Relaxed point defects in InS (I4/mmm)

Each is one defect in a periodic cell, named by the atoms that it adds and removes. Nearby atoms may have rearranged, and its site needn't be the most stable one. Unless it was free, the lattice is the bulk crystal's, which may come from another functional.

One interstitial N atom (In24NS24, charge -3), loosely relaxed in r2SCAN:
49
Lattice="7.9621 -7.9621 0 0 0 -11.2717 9.9527 1.9905 -5.6359" pbc="T T T"
In 13.7 -1.992 -15.484
S 11.852 0.013 -15.162
N 7.927 -1.534 -14.033
S 10.11 -6.122 -13.013
S 14.08 -6.02 -13.037
S 9.926 1.933 -13.005
S 10.437 -2.18 -12.871
S 5.49 -2.266 -12.781
In 7.997 0.195 -12.837
In 15.987 -4.087 -12.669
In 7.989 -3.282 -12.731
In 11.911 -4.228 -12.639
In 3.827 -0.202 -12.637
In 7.946 -7.663 -9.95
In 7.866 -3.943 -9.967
In 7.964 -0.172 -10.028
In 12.061 -3.991 -9.877
In 11.825 -0.077 -9.87
In 4.096 0.043 -9.878
S 13.874 -5.999 -9.581
S 6.047 -5.803 -9.564
S 13.861 -2.118 -9.566
S 9.91 -5.956 -9.497
S 5.94 -1.975 -9.458
S 9.989 -1.997 -9.471
S 8.004 0.014 -7.531
S 15.819 -4.095 -7.351
S 7.981 -3.982 -7.372
S 3.943 -0.085 -7.35
S 11.908 -0.048 -7.356
S 4.046 -3.987 -7.318
S 11.827 -4.02 -7.33
In 14.137 -6.091 -7.06
In 9.996 1.937 -7.083
In 10.149 -6.111 -6.984
In 13.909 -2.256 -6.988
In 2.17 -2.119 -6.999
In 6.089 -2.168 -6.891
In 9.913 -2.154 -6.896
S 8.01 0.66 -4.509
In 13.708 -5.981 -4.322
In 5.963 -5.869 -4.233
In 9.799 -5.946 -4.234
In 9.628 -1.527 -4.112
S 8.007 -7.952 -3.977
In 6.185 -1.729 -4.037
S 7.95 -4.228 -3.872
S 11.999 -4.113 -3.905
S 4.143 -0.081 -3.897

One interstitial N atom (In24NS24, charge -1), loosely relaxed in r2SCAN:
49
Lattice="7.9621 -7.9621 0 0 0 -11.2717 9.9527 1.9905 -5.6359" pbc="T T T"
S 9.974 -5.973 -13.04
S 13.86 -5.992 -12.972
S 6.004 -2.003 -13.02
S 13.942 -2.029 -12.996
S 9.95 -1.903 -12.985
In 7.943 -3.968 -12.683
In 11.927 -3.951 -12.681
In 3.922 0.036 -12.718
In 7.823 -0.085 -12.629
S 17.34 -5.962 -12.353
In 3.993 -3.972 -9.882
In 7.973 -4.008 -9.886
In 11.903 -3.97 -9.885
In 4.053 -0.016 -9.929
In 11.816 0.09 -9.944
In 15.808 -3.915 -9.841
In 0.066 -0.041 -9.833
In 7.916 -0.014 -9.826
S 10.062 -5.864 -9.661
S 2.102 -2.08 -9.663
S 6.052 -6.035 -9.536
S 13.897 -5.94 -9.522
S 5.971 -2.049 -9.546
S 9.955 -2.007 -9.543
S 17.87 -5.965 -9.405
N 0.734 -0.012 -7.765
S 7.974 -4.061 -7.355
S 4.059 -0.046 -7.396
S 11.958 -0.026 -7.401
S 11.956 -3.979 -7.331
S 7.915 -0.056 -7.297
In 9.976 -6.182 -7.134
In 1.966 -1.84 -7.139
In 13.958 -5.97 -7.004
In 5.883 -5.867 -6.995
In 13.864 -2.066 -7.012
In 6.076 -2.012 -7.023
In 10.001 -2.023 -7.021
In 9.863 -5.906 -4.316
In 5.816 -2.01 -4.258
In 13.972 -5.961 -4.218
In 9.938 -1.958 -4.235
S 4.003 -0.002 -3.961
S 11.922 -3.976 -3.934
S 3.955 -3.931 -3.899
S 8.016 -3.947 -3.93
S 8.06 0.099 -3.894
S 5.957 -5.94 -1.688
In 0.061 -0.004 -1.309

One interstitial N atom (In24NS24, charge +1), loosely relaxed in r2SCAN:
49
Lattice="7.9621 -7.9621 0 0 0 -11.2717 9.9527 1.9905 -5.6359" pbc="T T T"
In 13.754 -2.141 -15.45
S 15.877 -3.979 -15.169
S 9.827 -1.97 -13.247
S 9.868 1.867 -13.086
S 10.029 -6.025 -12.95
S 13.944 -5.938 -12.99
In 8.143 -0.064 -12.752
S 6.054 -2.046 -12.699
In 8.207 -3.917 -12.565
In 12.279 -3.932 -12.638
In 4.139 0.218 -12.528
In 7.683 0.058 -10.022
In 15.724 -4.059 -9.906
In 11.583 -4.045 -9.948
In 0.09 -0.089 -9.941
In 11.63 -0.068 -9.928
In 7.696 -4.05 -9.823
In 3.893 -0.173 -9.773
S 13.879 -5.958 -9.523
S 2.031 -1.985 -9.529
S 9.923 -2.019 -9.545
S 6.026 -1.949 -9.469
S 9.964 -6.047 -9.4
S 8.186 0.182 -7.53
S 12.005 -3.957 -7.433
S 4.024 -3.961 -7.3
S 7.921 -3.949 -7.28
S 4.161 -0.124 -7.209
In 6.216 -6.002 -7.022
In 14.21 -5.867 -6.999
In 2.279 -1.998 -7.011
In 10.343 -1.902 -7.037
In 6.594 -1.707 -7.01
In 10.375 -5.962 -6.917
N 7.252 -1.381 -4.858
In 9.396 -2.301 -4.473
In 13.639 -5.962 -4.269
In 9.767 -6.041 -4.215
S 7.678 0.13 -4.142
S 0.061 0.012 -3.976
S 4.042 -4.004 -3.891
S 11.885 -3.977 -3.876
S 7.916 -4.268 -3.818
In 5.544 -2.072 -3.811
S 4.01 -0.038 -3.812
S 2.093 -2.013 -1.772
S 6.038 -6.001 -1.718
In 8.153 -7.857 -1.442
In 4.159 -3.983 -1.31

One interstitial N atom (In24NS24, charge -2, atomic moments summing to 0.7 μB), loosely relaxed in r2SCAN:
49
Lattice="7.9621 -7.9621 0 0 0 -11.2717 9.9527 1.9905 -5.6359" pbc="T T T"
In 13.708 -2.043 -15.481
S 11.845 -0.016 -15.161
N 7.898 -1.221 -14.287
S 10.075 -6.073 -12.996
S 14.049 -6.044 -13.014
S 13.95 -2.016 -12.961
S 9.897 1.89 -12.979
S 10.261 -2.182 -12.896
S 5.652 -2.254 -12.816
In 15.992 -4.086 -12.667
In 7.98 -3.401 -12.68
In 7.968 0.177 -12.705
In 11.896 -4.119 -12.637
In 3.829 -0.081 -12.642
In 7.983 -0.293 -9.98
In 7.953 -7.775 -9.902
In 7.93 -4.077 -9.922
In 12.106 -4.045 -9.871
In 11.805 -0.062 -9.871
In 4.156 -0.03 -9.87
S 13.876 -6.005 -9.572
S 6.028 -5.859 -9.554
S 13.885 -2.108 -9.559
S 9.88 -5.983 -9.492
S 5.931 -2.005 -9.477
S 9.991 -2.006 -9.493
S 7.977 -0.001 -7.519
S 15.862 -4.074 -7.358
S 11.973 -0.062 -7.36
S 7.973 -3.981 -7.346
S 11.841 -4 -7.341
S 3.93 -0.077 -7.347
In 14.129 -6.013 -7.056
In 10.165 -6.026 -6.983
In 13.945 -2.165 -6.994
In 2.17 -2.049 -7.005
In 6.081 -2.112 -6.923
In 9.924 -2.097 -6.933
S 7.981 0.585 -4.558
In 13.745 -5.994 -4.296
In 9.785 -5.967 -4.226
In 5.959 -5.861 -4.233
In 6.09 -1.799 -4.088
In 9.701 -1.671 -4.144
S 0.057 0.01 -3.954
S 11.998 -4.108 -3.896
S 4.114 -0.06 -3.895
S 7.964 -4.14 -3.846
In 0.047 -0.014 -1.43

One interstitial N atom (In24NS24, atomic moments summing to 0.7 μB), loosely relaxed in r2SCAN:
49
Lattice="7.9621 -7.9621 0 0 0 -11.2717 9.9527 1.9905 -5.6359" pbc="T T T"
S 9.964 -5.973 -13.039
S 13.842 -5.992 -12.975
S 5.996 -2.006 -13.014
S 13.921 -2.016 -13.003
S 9.939 -1.934 -12.982
In 7.954 -3.999 -12.681
In 11.893 -3.987 -12.7
In 7.785 -0.125 -12.672
In 3.917 0.009 -12.717
In 15.778 -3.849 -12.648
S 17.293 -5.978 -12.334
In 7.958 -3.989 -9.889
In 11.915 -3.971 -9.895
In 3.998 -3.933 -9.892
In 4.033 0.004 -9.928
In 0.044 -0.009 -9.823
In 7.971 0.01 -9.8
S 13.972 -5.96 -9.557
S 10.065 -5.886 -9.625
S 2.074 -2.054 -9.629
S 6.004 -2.015 -9.565
S 9.952 -1.985 -9.562
S 6.042 -6.03 -9.529
S 9.907 1.976 -9.394
N 0.658 -0.004 -7.734
S 7.973 -4.05 -7.361
S 11.977 -3.986 -7.358
S 4.07 -0.036 -7.402
S 11.971 -0.035 -7.387
S 7.934 -0.061 -7.276
In 9.973 -6.186 -7.109
In 1.974 -1.857 -7.112
In 13.96 -5.979 -7.022
In 13.857 -2.082 -7.023
In 6.083 -1.998 -7.033
In 9.973 -2.038 -7.028
In 9.932 -5.874 -4.31
In 5.834 -2.002 -4.267
In 1.912 -1.903 -4.289
In 5.925 -5.9 -4.189
In 13.968 -5.942 -4.231
In 9.955 -1.945 -4.235
S 11.923 -3.975 -3.951
S 3.99 -0.003 -3.963
S 7.998 -3.971 -3.935
S 3.978 -3.933 -3.914
S 8.052 0.101 -3.903
S 5.959 -5.947 -1.674
In 0.044 -0.021 -1.294
